Relaxed crystal structures

MnIrGa (I-4m2), relaxed in r2SCAN:
{"group": "I-4m2", "cell": {"a": 4.073, "c": 6.127}, "sites": [["Mn", "2a", 0, 0, 0], ["Ir", "2c", 0, 0.5, 0.25], ["Ga", "2b", 0, 0, 0.5]]}

IrInSn (F-43m), relaxed in r2SCAN:
{"group": "F-43m", "cell": {"a": 6.346}, "sites": [["In", "4b", 0.5, 0.5, 0.5], ["Ir", "4c", 0.25, 0.25, 0.25], ["Sn", "4a", 0, 0, 0]]}

MgIrBi (F-43m), relaxed in r2SCAN:
{"group": "F-43m", "cell": {"a": 6.395}, "sites": [["Mg", "4b", 0.5, 0.5, 0.5], ["Ir", "4c", 0.25, 0.25, 0.25], ["Bi", "4a", 0, 0, 0]]}

MgIrSn (F-43m), relaxed in PBEsol:
{"group": "F-43m", "cell": {"a": 6.22}, "sites": [["Mg", "4b", 0.5, 0.5, 0.5], ["Ir", "4c", 0.25, 0.25, 0.25], ["Sn", "4a", 0, 0, 0]]}

IrAlSi (F-43m), relaxed in PBEsol:
{"group": "F-43m", "cell": {"a": 5.744}, "sites": [["Al", "4b", 0.5, 0.5, 0.5], ["Ir", "4c", 0.25, 0.25, 0.25], ["Si", "4a", 0, 0, 0]]}

CaIrSb (F-43m), relaxed in PBEsol:
{"group": "F-43m", "cell": {"a": 6.479}, "sites": [["Ca", "4b", 0.5, 0.5, 0.5], ["Ir", "4c", 0.25, 0.25, 0.25], ["Sb", "4a", 0, 0, 0]]}

LiMgIr (P63/mmc), relaxed in PBEsol:
{"group": "P6_3/mmc", "cell": {"a": 4.371, "c": 5.154}, "sites": [["Li", "2c", "1/3", "2/3", 0.25], ["Ir", "2a", 0, 0, 0], ["Mg", "2d", "1/3", "2/3", 0.75]]}

LiIrSb (F-43m), relaxed in PBEsol:
{"group": "F-43m", "cell": {"a": 6.038}, "sites": [["Li", "4b", 0.5, 0.5, 0.5], ["Ir", "4c", 0.25, 0.25, 0.25], ["Sb", "4a", 0, 0, 0]]}
